Relaxed crystal structures

Hf5Bi4 (I4/m), relaxed in r2SCAN+rVV10:
{"group": "I4/m", "cell": {"a": 10.853, "c": 3.937}, "sites": [["Hf", "2a", 0, 0, 0], ["Hf", "8h", 0.315, 0.3737, 0], ["Bi", "8h", 0.0531, 0.2903, 0]]}

Hf5Bi4 (P63/mcm), relaxed in r2SCAN+rVV10:
{"group": "P6_3/mcm", "cell": {"a": 8.951, "c": 5.979}, "sites": [["Hf", "4d", "1/3", "2/3", 0], ["Hf", "6g", 0.2915, 0, 0.25], ["Bi", "6g", 0.619, 0, 0.25], ["Bi", "2b", 0, 0, 0]]}

Hf2Bi (C2/m), no spin, relaxed in r2SCAN+rVV10:
{"group": "C2/m", "cell": {"a": 15.407, "b": 4.161, "c": 4.336, "beta": 99.4}, "sites": [["Hf", "2b", 0, 0.5, 0], ["Hf", "2c", 0, 0, 0.5], ["Hf", "4i", 0.333, 0, 0.4122], ["Bi", "4i", 0.1459, 0, 0.0857]]}

HfCoBi (Pmma), relaxed in r2SCAN+rVV10:
{"group": "Pmma", "cell": {"a": 3.971, "b": 3.244, "c": 10.195}, "sites": [["Hf", "2e", 0.25, 0, 0.1403], ["Co", "2f", 0.25, 0.5, 0.9333], ["Bi", "2f", 0.25, 0.5, 0.6625]]}
